Relaxed structures from a DFT study of a Si dangling bond (backed by two O and one Si) near the interface of SiO2 on Si(111)

They can include metastable forms and reference structures, such as a clean host or a free molecule. Learned potentials proposed many of the starting structures, and made any amorphous part.

A reaction's end (H8NO85Si182, net moment 1 μB), relaxed in r2SCAN:
276
Lattice="11.5491 0 0 0 13.3358 0 -0.2515 0.7446 30.4363" pbc="T T T"
Si 7.616 0.202 0.642
Si 9.543 3.633 0.55
Si 11.439 0.29 0.688
Si 1.952 3.456 0.729
Si 0.033 6.912 0.73
Si 3.759 6.94 0.745
Si 1.851 10.281 0.709
Si 5.606 10.348 0.678
Si 9.586 10.267 0.657
Si 3.778 0.394 0.773
Si 5.671 3.605 0.802
Si 7.616 6.862 0.831
Si 7.588 9.176 1.333
Si 7.645 2.468 1.375
Si 11.455 2.515 1.433
Si 1.848 12.525 1.427
Si 1.896 5.723 1.478
Si 9.61 5.816 1.471
Si 11.489 9.147 1.481
Si 3.753 9.164 1.512
Si 5.673 12.533 1.499
Si 9.544 12.476 1.472
Si 5.664 5.82 1.573
Si 3.818 2.506 1.739
Si 7.614 9.163 3.739
Si 7.643 2.475 3.769
Si 11.468 2.498 3.81
Si 1.87 5.777 3.842
Si 9.584 5.808 3.827
Si 11.475 9.147 3.832
Si 1.845 12.502 3.802
Si 9.546 12.482 3.825
Si 5.685 5.823 3.904
Si 3.772 9.158 3.856
Si 5.688 12.504 3.852
Si 3.789 2.492 4.03
Si 1.821 1.367 4.65
Si 9.55 1.373 4.601
Si 7.64 4.699 4.59
Si 11.485 4.699 4.64
Si 1.847 8.019 4.603
Si 9.53 8.046 4.584
Si 5.709 8.062 4.621
Si 3.757 11.388 4.626
Si 7.616 11.366 4.595
Si 11.475 11.376 4.604
Si 5.74 1.372 4.665
Si 3.776 4.723 4.719
Si 1.829 1.361 7.008
Si 5.725 1.364 7.009
Si 9.549 1.37 6.964
Si 3.778 4.713 7.045
Si 7.638 4.706 6.951
Si 11.482 4.703 6.989
Si 1.851 8.027 6.958
Si 9.541 8.041 6.958
Si 5.709 8.054 6.979
Si 3.765 11.379 6.986
Si 7.626 11.362 6.959
Si 11.47 11.372 6.962
Si 9.548 3.593 7.749
Si 1.834 10.249 7.746
Si 7.638 0.241 7.766
Si 11.451 0.246 7.781
Si 3.775 0.265 7.78
Si 1.844 3.589 7.785
Si 5.722 3.596 7.761
Si 3.778 6.943 7.773
Si 7.621 6.926 7.763
Si 11.472 6.932 7.753
Si 5.696 10.272 7.765
Si 9.548 10.259 7.76
Si 3.775 0.262 10.147
Si 1.847 3.591 10.132
Si 5.729 3.593 10.106
Si 9.549 3.597 10.098
Si -0.065 6.93 10.114
Si 3.779 6.929 10.12
Si 7.621 6.928 10.131
Si 1.827 10.239 10.101
Si 5.698 10.268 10.123
Si 9.551 10.261 10.128
Si 7.629 13.575 10.118
Si 11.448 13.578 10.139
Si 3.796 2.511 10.888
Si 7.643 2.462 10.887
Si 11.456 2.478 10.886
Si 1.859 5.813 10.915
Si 5.689 5.803 10.913
Si 9.559 5.822 10.883
Si 11.457 9.136 10.942
Si 3.761 9.153 10.879
Si 7.624 9.159 10.91
Si 1.834 12.455 10.88
Si 5.703 12.481 10.931
Si 9.523 12.472 10.958
Si -0.088 2.478 13.229
Si 3.811 2.536 13.235
Si 7.658 2.456 13.236
Si 9.576 5.825 13.231
Si 3.755 9.147 13.219
Si 1.826 12.436 13.226
Si 1.873 5.81 13.28
Si 5.684 5.789 13.274
Si -0.105 9.123 13.32
Si 7.626 9.161 13.271
Si 5.702 12.482 13.297
Si 9.499 12.478 13.332
Si 1.88 1.363 13.84
Si 7.659 4.689 13.943
Si 5.71 1.398 14.021
Si -0.063 4.694 14.026
Si 5.685 8.037 13.954
Si 3.763 11.352 14.023
Si 9.566 1.377 14.116
Si 1.86 8.029 14.061
Si 9.495 8.009 14.121
Si 11.424 11.361 14.065
Si 3.764 4.719 14.19
Si 7.584 11.346 14.184
Si 1.916 1.327 16.124
Si 7.688 4.651 16.26
Si 5.663 8.028 16.272
Si 5.705 1.407 16.364
Si -0.035 4.707 16.375
Si 1.859 8.027 16.418
Si 3.733 11.336 16.369
Si 11.365 11.346 16.422
Si 9.595 1.394 16.51
Si 9.445 7.942 16.512
Si 3.764 4.721 16.641
Si 7.54 11.32 16.607
Si 3.79 13.575 17.032
Si 1.8 3.435 17.141
Si 1.761 10.271 17.097
Si 0.055 13.601 17.061
Si 5.797 3.632 17.168
Si 9.609 3.66 17.249
Si 7.424 6.784 17.164
Si -0.081 6.931 17.155
Si 7.595 13.63 17.164
Si 3.824 7.036 17.328
Si 5.549 10.147 17.276
Si 9.48 10.152 17.308
H 3.742 13.611 18.512
O 0.54 13.759 18.642
O 1.505 2.973 18.733
O 6.892 6.468 18.722
O 1.665 10.335 18.732
O 7.402 0.509 18.79
O 6.152 3.863 18.776
O 9.734 3.867 18.893
O 4.146 7.434 18.93
O 5.247 9.851 18.895
O 9.552 9.939 18.958
Si 0.196 6.833 19.459
Si 1.176 1.601 19.552
H 1.554 4.823 19.601
Si 6.566 5.166 19.663
N 1.529 5.817 19.77
Si 4.543 8.73 19.862
O 10.327 6.22 20.039
O 0.603 8.296 20.078
Si 1.615 9.57 20.146
O 7.936 11.638 20.08
Si 8.013 13.246 20.142
Si 9.543 4.799 20.221
H 2.381 6.166 20.183
O 2.521 1.073 20.271
O 9.545 13.712 20.307
Si 8.894 10.367 20.372
O 7.947 4.923 20.464
O 3.14 9.188 20.524
O 0.091 1.886 20.708
O 5.305 5.344 20.686
O 5.531 8.488 21.145
O 7.996 9.214 21.054
O 1.107 10.647 21.227
Si 10.604 0.863 21.42
O 10.037 10.738 21.433
O 7.206 13.796 21.394
O 4.768 1.411 21.523
O 10.129 4.129 21.551
H 1.049 4.974 21.621
Si 3.168 1.473 21.69
Si -0.127 11.289 22.027
O -0.152 12.903 21.964
O 2.7 2.978 22.089
Si 6.719 9.155 22.051
Si 5.176 5.494 22.296
Si 6.032 0.89 22.372
O 9.906 1.735 22.6
O 6.331 10.632 22.595
O 6.628 6.076 22.68
O 1.475 7.209 22.679
O 3.924 6.434 22.75
Si 10.388 3.271 22.881
O 2.667 13.797 22.858
O 5.075 4.105 23.122
H 0.742 7.652 23.114
O 0.373 3.184 23.298
O 5.577 12.991 23.28
O 6.608 2.026 23.35
Si 1.942 3.398 23.471
O 7.099 8.396 23.451
Si 2.538 6.426 23.618
O 0.004 10.823 23.556
Si 6.057 11.582 23.869
O 2.248 4.882 23.959
Si 7.022 6.881 24.009
O 9.682 3.976 24.137
Si 5.988 3.264 24.156
Si 2.318 0.761 24.423
O 2.43 2.36 24.625
O 8.428 6.32 24.616
O 0.801 13.657 24.719
O 7.213 4.066 24.806
O 4.843 11.065 24.795
O 7.353 11.776 24.837
H 9.911 13.092 24.839
O 2.321 10.927 24.917
Si 0.749 10.592 24.959
Si 8.641 4.757 25.061
O 5.793 6.614 25.055
O 2.451 7.115 25.096
O 0.652 9.021 25.287
O 5.059 2.8 25.389
O 3.356 13.286 25.363
Si 3.571 11.693 25.572
Si 11.14 13.078 25.627
O 0.043 11.562 26.043
Si 1.52 7.943 26.123
Si 7.555 12.002 26.432
O 9.088 4.667 26.613
Si 5.744 6.264 26.643
O 7.528 13.571 26.817
Si 5.096 3.239 26.944
O 8.957 11.322 26.881
O 10.928 13.97 26.948
O 5.796 4.7 27.033
O 0.374 7.148 26.972
O 7.069 7.013 27.145
O 2.502 8.625 27.216
O 6.382 11.281 27.25
O 3.775 11.448 27.163
O 4.392 6.813 27.301
O 3.627 3.313 27.585
O 5.915 2.128 27.772
O 8.481 2.432 27.82
O 10.934 3.163 27.794
O 10.645 9.39 27.774
O 1.558 1.765 27.905
Si 9.423 3.727 27.89
Si 7.312 1.354 27.964
Si -0.043 1.664 28.034
Si 3.794 8.104 28.042
O 4.931 9.244 28.044
Si 5.037 10.854 27.994
O 9.491 7.064 28.094
Si 10.927 7.806 28.074
Si 9.321 10.288 28.069
O 8.081 9.247 28.22
Si 7.988 7.634 28.281
Si 2.679 2.627 28.685
O 9.231 4.46 29.326
O 9.476 11.113 29.447
O 7.343 14.039 29.441
O 11.078 1.091 29.482
O 0.031 7.643 29.535
O 3.395 7.7 29.54
O 5.078 11.387 29.509
O 3.506 1.569 29.607
O 1.973 3.805 29.57
O 7.283 7.235 29.663
H 1.614 10.98 29.653
H 5.25 4.375 29.758

A reaction's end (H8NO85Si182, net moment 1 μB), relaxed in r2SCAN:
276
Lattice="11.5491 0 0 0 13.3358 0 -0.2515 0.7446 30.4363" pbc="T T T"
Si 9.541 3.62 0.539
Si 7.605 0.199 0.627
Si 11.434 0.283 0.685
Si 1.958 3.448 0.714
Si 0.034 6.895 0.734
Si 3.75 6.93 0.735
Si 1.853 10.272 0.71
Si 5.607 10.326 0.694
Si 9.589 10.256 0.671
Si 3.778 0.388 0.756
Si 5.673 3.599 0.799
Si 7.616 6.849 0.851
Si 7.592 9.163 1.347
Si 7.644 2.461 1.374
Si 11.459 2.51 1.423
Si 1.847 12.52 1.417
Si 1.897 5.71 1.482
Si 9.611 5.8 1.475
Si 3.75 9.15 1.518
Si 11.493 9.133 1.484
Si 5.669 12.522 1.491
Si 9.536 12.472 1.463
Si 5.655 5.813 1.575
Si 3.819 2.497 1.731
Si 7.617 9.157 3.749
Si 7.644 2.472 3.769
Si 11.472 2.496 3.803
Si 1.873 5.771 3.846
Si 9.586 5.801 3.832
Si 11.478 9.141 3.834
Si 1.847 12.499 3.795
Si 5.689 12.5 3.846
Si 9.544 12.481 3.818
Si 5.682 5.819 3.906
Si 3.772 9.152 3.862
Si 3.79 2.487 4.023
Si 1.823 1.364 4.646
Si 9.553 1.371 4.597
Si 7.64 4.696 4.591
Si 11.488 4.694 4.643
Si 1.849 8.013 4.608
Si 9.534 8.04 4.589
Si 5.71 8.057 4.626
Si 3.758 11.386 4.622
Si 7.617 11.365 4.593
Si 11.475 11.375 4.597
Si 5.741 1.368 4.662
Si 3.777 4.716 4.722
Si 1.833 1.362 7.006
Si 5.728 1.366 7.007
Si 9.553 1.372 6.961
Si 3.781 4.713 7.049
Si 7.64 4.707 6.954
Si 11.486 4.702 6.992
Si 1.855 8.028 6.962
Si 9.546 8.041 6.962
Si 5.713 8.054 6.983
Si 3.768 11.382 6.983
Si 7.629 11.365 6.957
Si 11.473 11.375 6.958
Si 9.552 3.594 7.75
Si 1.838 10.252 7.743
Si 7.642 0.244 7.765
Si 11.455 0.249 7.781
Si 3.779 0.267 7.781
Si 1.847 3.589 7.79
Si 5.726 3.597 7.764
Si 3.782 6.943 7.776
Si 7.626 6.928 7.769
Si 11.476 6.932 7.756
Si 5.7 10.276 7.764
Si 9.552 10.263 7.759
Si 7.635 0.246 10.118
Si 3.781 0.269 10.149
Si 11.453 0.251 10.142
Si 1.853 3.596 10.138
Si 5.735 3.599 10.11
Si 9.555 3.602 10.1
Si -0.058 6.936 10.116
Si 3.785 6.935 10.123
Si 7.629 6.935 10.138
Si 1.835 10.247 10.098
Si 5.704 10.277 10.122
Si 9.557 10.27 10.127
Si -0.089 2.486 10.894
Si 3.802 2.517 10.895
Si 7.649 2.467 10.889
Si 1.866 5.82 10.918
Si 5.696 5.81 10.916
Si 9.568 5.827 10.887
Si -0.084 9.145 10.937
Si 3.769 9.161 10.879
Si 7.63 9.17 10.91
Si 1.839 12.463 10.88
Si 5.711 12.489 10.935
Si 9.528 12.481 10.962
Si -0.082 2.491 13.239
Si 3.819 2.545 13.243
Si 7.666 2.465 13.239
Si 9.59 5.831 13.236
Si 3.766 9.16 13.22
Si 1.832 12.447 13.226
Si 1.883 5.821 13.283
Si 5.692 5.801 13.278
Si -0.095 9.136 13.312
Si 7.636 9.178 13.271
Si 5.712 12.495 13.304
Si 9.505 12.492 13.338
Si 1.885 1.372 13.846
Si 7.669 4.699 13.94
Si 5.719 1.411 14.033
Si -0.045 4.706 14.044
Si 5.697 8.051 13.955
Si 3.77 11.367 14.022
Si 9.571 1.392 14.129
Si 1.868 8.043 14.059
Si 9.509 8.021 14.106
Si 11.43 11.372 14.063
Si 3.772 4.731 14.194
Si 7.592 11.361 14.198
Si 1.922 1.344 16.128
Si 7.703 4.67 16.254
Si 5.699 8.053 16.274
Si 5.716 1.433 16.379
Si -0.001 4.715 16.399
Si 1.89 8.058 16.416
Si 3.746 11.36 16.367
Si 11.37 11.362 16.419
Si 9.599 1.419 16.527
Si 9.479 7.961 16.488
Si 3.774 4.74 16.647
Si 7.553 11.343 16.628
Si 3.799 13.598 17.035
Si 7.471 6.809 17.147
Si -0.042 6.95 17.146
Si 1.772 10.3 17.097
Si 0.055 13.616 17.064
Si 1.828 3.435 17.179
Si 5.81 3.665 17.177
Si 7.6 13.659 17.196
Si 9.625 3.696 17.251
Si 3.855 7.064 17.315
Si 5.557 10.171 17.28
Si 9.493 10.158 17.312
H 3.747 13.63 18.515
O 6.984 6.502 18.717
O 1.666 10.363 18.731
O 0.516 13.747 18.652
O 7.401 0.548 18.823
O 1.586 2.917 18.752
O 6.148 3.921 18.785
O 9.755 3.954 18.887
O 4.141 7.46 18.924
O 5.229 9.879 18.895
O 9.565 9.894 18.956
Si 0.11 6.922 19.49
Si 1.197 1.562 19.564
Si 6.601 5.22 19.662
Si 4.533 8.756 19.865
O 10.196 6.364 20.034
O 8.009 11.658 20.018
O 0.551 8.38 20.121
H 3.157 4.397 20.205
Si 9.539 4.872 20.217
H 2.83 5.993 20.223
Si 1.61 9.628 20.159
Si 8.029 13.262 20.162
O 2.493 0.943 20.304
Si 8.921 10.37 20.364
O 9.529 13.806 20.355
O 7.95 4.906 20.494
O 3.124 9.2 20.529
O 0.123 1.909 20.714
H 1.698 4.918 20.695
N 2.69 5.125 20.728
O 5.359 5.49 20.66
O 5.53 8.526 21.14
O 7.994 9.259 21.076
O 1.137 10.73 21.231
O 10.07 10.748 21.414
O 7.205 13.687 21.449
Si 10.617 0.927 21.451
O 4.756 1.251 21.513
O 10.228 4.24 21.514
Si 3.161 1.311 21.722
Si -0.119 11.328 22.038
O 11.364 12.941 21.998
O 2.724 2.805 22.144
Si 6.706 9.194 22.06
Si 5.179 5.584 22.271
Si 6.035 0.848 22.402
O 9.989 1.851 22.631
O 1.394 6.867 22.607
O 6.297 10.673 22.588
O 6.649 6.124 22.685
Si 10.463 3.399 22.865
O 4.019 6.573 22.852
O 2.67 13.651 22.907
O 5.104 4.147 23.017
H 0.697 7.381 23.024
O 0.457 3.419 23.247
O 6.6 2.064 23.279
O 5.605 13.023 23.415
Si 2.029 3.351 23.503
O 7.074 8.448 23.471
Si 2.583 6.343 23.588
O 0.006 10.83 23.557
Si 6.048 11.567 23.911
O 2.514 4.786 23.987
Si 7.013 6.926 24.021
Si 5.991 3.314 24.077
O 9.723 4.089 24.108
Si 2.279 0.674 24.451
O 8.418 6.372 24.642
O 2.367 2.271 24.663
O 7.231 4.084 24.744
O 0.749 13.594 24.708
O 4.826 11.035 24.817
O 2.303 10.866 24.948
O 7.359 11.695 24.864
H 9.861 13.05 24.873
Si 8.64 4.8 25.043
O 2.368 7.088 25.028
Si 0.723 10.561 24.97
O 5.796 6.634 25.072
O 5.036 2.857 25.3
O 0.595 8.994 25.287
O 3.303 13.229 25.428
Si 3.549 11.637 25.606
Si 11.101 13.035 25.644
Si 1.482 7.906 26.094
O 0.016 11.524 26.06
Si 7.557 11.954 26.453
O 9.071 4.661 26.598
Si 5.739 6.245 26.647
O 7.542 13.526 26.817
Si 5.083 3.227 26.875
O 8.96 11.282 26.903
O 5.806 4.674 27.008
O 0.354 7.11 26.969
O 10.921 13.946 26.956
O 7.053 6.99 27.177
O 2.491 8.575 27.176
O 3.763 11.39 27.193
O 4.372 6.76 27.306
O 6.377 11.246 27.272
O 3.622 3.291 27.541
O 5.893 2.082 27.666
O 8.454 2.424 27.793
O 10.914 3.147 27.773
O 10.647 9.356 27.798
Si 7.293 1.337 27.93
O 1.547 1.761 27.906
Si 9.402 3.714 27.87
Si -0.054 1.655 28.029
Si 3.771 8.063 28.026
O 4.923 9.191 28.035
Si 5.034 10.8 28.009
O 9.483 7.034 28.11
Si 10.922 7.769 28.082
Si 9.325 10.254 28.093
Si 7.982 7.607 28.304
O 8.082 9.22 28.252
Si 2.684 2.623 28.663
O 9.218 4.436 29.315
O 7.301 0.722 29.424
O 11.066 1.091 29.481
O 0.035 7.601 29.539
O 3.362 7.688 29.531
O 9.482 11.094 29.461
O 5.078 11.332 29.523
O 3.513 1.571 29.591
O 1.992 3.809 29.553
O 7.281 7.209 29.687
H 1.618 10.963 29.654
H 5.256 4.367 29.753

A reaction's end (H8NO85Si182, net moment 1 μB), relaxed in r2SCAN:
276
Lattice="11.5491 0 0 0 13.3358 0 -0.2515 0.7446 30.4363" pbc="T T T"
Si 7.612 0.201 0.642
Si 9.539 3.621 0.561
Si 11.437 0.28 0.684
Si 1.953 3.452 0.732
Si 0.027 6.899 0.734
Si 3.751 6.93 0.738
Si 1.85 10.276 0.709
Si 5.607 10.335 0.688
Si 9.586 10.26 0.664
Si 3.78 0.39 0.773
Si 5.669 3.598 0.809
Si 7.609 6.852 0.838
Si 7.589 9.167 1.341
Si 7.641 2.462 1.389
Si 11.457 2.505 1.433
Si 1.848 12.521 1.425
Si 1.893 5.716 1.485
Si 9.604 5.806 1.477
Si 11.489 9.138 1.481
Si 3.75 9.154 1.511
Si 5.673 12.525 1.5
Si 9.54 12.471 1.472
Si 5.656 5.814 1.578
Si 3.815 2.5 1.746
Si 7.617 9.159 3.747
Si 7.644 2.472 3.782
Si 11.472 2.494 3.814
Si 1.872 5.774 3.849
Si 9.584 5.804 3.835
Si 11.477 9.143 3.834
Si 1.848 12.499 3.804
Si 9.548 12.48 3.828
Si 5.684 5.821 3.911
Si 3.774 9.153 3.859
Si 5.691 12.5 3.855
Si 3.791 2.488 4.037
Si 9.555 1.37 4.606
Si 7.642 4.697 4.597
Si 11.488 4.695 4.644
Si 1.85 8.017 4.608
Si 9.534 8.043 4.59
Si 5.712 8.06 4.625
Si 3.761 11.384 4.628
Si 7.62 11.363 4.598
Si 11.478 11.373 4.604
Si 1.824 1.362 4.655
Si 5.742 1.367 4.671
Si 3.778 4.719 4.725
Si 1.837 1.359 7.014
Si 5.732 1.362 7.017
Si 9.557 1.369 6.971
Si 7.645 4.706 6.96
Si 11.49 4.702 6.994
Si 1.859 8.028 6.964
Si 9.549 8.041 6.964
Si 5.717 8.055 6.983
Si 3.773 11.378 6.991
Si 7.634 11.362 6.963
Si 11.478 11.372 6.965
Si 3.785 4.713 7.053
Si 1.844 10.249 7.749
Si 7.648 0.239 7.77
Si 11.46 0.244 7.786
Si 3.783 0.263 7.785
Si 1.854 3.587 7.788
Si 5.731 3.594 7.764
Si 9.559 3.591 7.753
Si 3.788 6.943 7.773
Si 7.631 6.927 7.766
Si 11.482 6.932 7.754
Si 5.707 10.273 7.768
Si 9.558 10.26 7.761
Si 1.866 3.589 10.136
Si 5.748 3.592 10.109
Si 9.569 3.595 10.104
Si -0.046 6.933 10.115
Si 3.798 6.93 10.12
Si 7.639 6.93 10.135
Si 1.846 10.241 10.106
Si 5.72 10.27 10.127
Si 9.569 10.264 10.13
Si 7.647 13.574 10.123
Si 11.464 13.575 10.146
Si 3.792 0.261 10.154
Si -0.071 2.475 10.888
Si 3.817 2.509 10.888
Si 7.664 2.46 10.885
Si 1.879 5.813 10.904
Si 5.71 5.802 10.907
Si 9.58 5.823 10.877
Si -0.072 9.138 10.938
Si 3.784 9.153 10.874
Si 7.648 9.16 10.914
Si 1.853 12.457 10.885
Si 5.724 12.481 10.932
Si 9.542 12.47 10.962
Si -0.057 2.474 13.232
Si 3.84 2.533 13.236
Si 7.685 2.453 13.234
Si 9.6 5.825 13.223
Si 3.786 9.152 13.213
Si 1.848 12.439 13.233
Si 1.901 5.812 13.267
Si 5.712 5.79 13.268
Si -0.081 9.132 13.318
Si 7.657 9.167 13.278
Si 5.728 12.481 13.3
Si 9.521 12.478 13.339
Si 1.914 1.364 13.847
Si 7.688 4.686 13.929
Si 5.716 8.036 13.939
Si 5.742 1.396 14.019
Si -0.032 4.695 14
Si 1.889 8.033 14.031
Si 3.79 11.352 14.016
Si 9.597 1.378 14.112
Si 9.532 8.005 14.112
Si -0.099 11.367 14.07
Si 3.794 4.72 14.17
Si 7.61 11.348 14.195
Si 1.964 1.322 16.134
Si 7.721 4.651 16.246
Si 0.002 4.681 16.348
Si 5.729 8.039 16.258
Si 5.747 1.403 16.362
Si 1.929 8.05 16.386
Si 3.771 11.336 16.362
Si 11.399 11.36 16.432
Si 9.633 1.396 16.506
Si 9.487 7.949 16.507
Si 3.807 4.722 16.618
Si 7.573 11.326 16.625
Si 3.84 13.569 17.044
Si 1.846 3.439 17.128
Si -0.008 6.921 17.086
Si 1.798 10.283 17.089
Si 0.095 13.62 17.071
Si 5.834 3.627 17.156
Si 9.639 3.662 17.232
Si 7.474 6.781 17.155
Si 7.638 13.641 17.182
Si 3.887 7.041 17.285
Si 5.58 10.144 17.275
Si 9.52 10.157 17.313
H 3.796 13.587 18.524
O 0.571 0.48 18.661
O 6.932 6.475 18.72
O 1.693 10.316 18.734
O 7.459 0.555 18.812
O 1.529 3.056 18.757
O 6.177 3.865 18.772
O 9.781 3.901 18.885
O 4.103 7.396 18.936
O 5.245 9.812 18.891
O 9.593 9.909 18.968
Si 0.115 6.916 19.393
Si 1.225 1.655 19.553
Si 6.59 5.17 19.643
H 1.406 4.798 19.71
H 2.4 6.13 19.71
Si 4.55 8.698 19.859
N 1.476 5.784 19.995
O 10.327 6.255 20.049
O 0.629 8.285 20.109
O 8.036 11.684 20.06
Si 9.55 4.806 20.209
Si 1.644 9.584 20.153
Si 8.06 13.292 20.166
O 2.586 1.155 20.265
O 9.558 0.505 20.389
Si 8.931 10.378 20.366
O 7.964 4.916 20.47
O 3.149 9.15 20.548
O 0.174 1.933 20.747
O 5.332 5.369 20.668
H 1.455 5.857 21.029
O 7.997 9.249 21.047
O 5.545 8.465 21.141
O 1.138 10.646 21.242
O 10.074 10.722 21.436
O 7.209 13.752 21.426
Si 10.681 0.918 21.462
O 10.197 4.179 21.533
O 4.799 1.421 21.57
Si 3.201 1.491 21.712
O -0.118 12.91 21.942
Si 6.722 9.165 22.043
Si -0.103 11.297 22.033
O 2.747 2.987 22.175
Si 5.232 5.496 22.28
Si 6.053 0.869 22.414
O 1.404 6.631 22.636
O 6.31 10.637 22.578
O 10.102 1.81 22.696
O 6.666 6.107 22.671
O 3.948 6.405 22.745
O 2.658 13.787 22.836
Si 10.487 3.381 22.901
H 0.578 6.962 22.998
O 5.169 4.087 23.061
O 0.482 3.541 23.276
O 5.563 12.981 23.317
O 6.655 1.992 23.392
O 7.106 8.42 23.452
Si 2.038 3.384 23.589
O 0.008 10.842 23.563
Si 2.621 6.284 23.685
Si 6.044 11.559 23.879
Si 7.031 6.906 24.016
O 9.722 4.059 24.131
Si 6.03 3.259 24.151
O 2.571 4.764 24.194
Si 2.274 0.67 24.406
O 8.43 6.348 24.638
O 2.342 2.256 24.692
O 0.753 13.564 24.653
O 7.249 4.064 24.805
O 4.829 11.014 24.787
O 7.344 11.743 24.841
O 2.307 10.845 24.94
H 9.865 13.052 24.867
O 5.79 6.612 25.04
O 2.388 7.166 25.014
Si 0.722 10.571 24.975
Si 8.658 4.785 25.079
O 0.575 9.007 25.298
O 3.317 13.21 25.342
O 5.041 2.836 25.351
Si 3.558 11.625 25.579
Si 11.11 13.046 25.63
Si 1.474 7.943 26.112
O 0.029 11.542 26.065
Si 7.55 11.976 26.438
O 9.104 4.674 26.623
Si 5.731 6.263 26.634
O 7.527 13.545 26.818
Si 5.088 3.24 26.923
O 8.953 11.296 26.882
O 10.95 13.982 26.921
O 5.797 4.699 27.016
O 0.355 7.119 26.964
O 7.043 7.024 27.143
O 2.483 8.604 27.189
O 6.371 11.253 27.242
O 3.77 11.413 27.168
O 4.357 6.797 27.26
O 3.624 3.308 27.57
O 5.914 2.115 27.718
O 8.478 2.425 27.78
O 10.935 3.156 27.794
O 10.637 9.365 27.782
Si 7.31 1.347 27.949
O 1.564 1.763 27.911
Si 9.422 3.716 27.896
Si -0.036 1.659 28.036
Si 3.771 8.081 28.03
O 4.916 9.213 28.029
Si 5.035 10.822 28.002
O 9.47 7.046 28.086
Si 10.91 7.779 28.079
Si 9.318 10.27 28.081
O 8.073 9.236 28.231
Si 7.971 7.625 28.289
Si 2.687 2.627 28.69
O 9.218 4.437 29.331
O 7.333 0.723 29.434
O 9.474 11.106 29.448
O 11.072 1.073 29.471
O 0.02 7.608 29.532
O 3.377 7.676 29.525
O 5.084 11.357 29.511
O 3.52 1.573 29.604
O 1.983 3.809 29.567
O 7.268 7.22 29.666
H 1.613 10.974 29.652
H 5.252 4.364 29.763
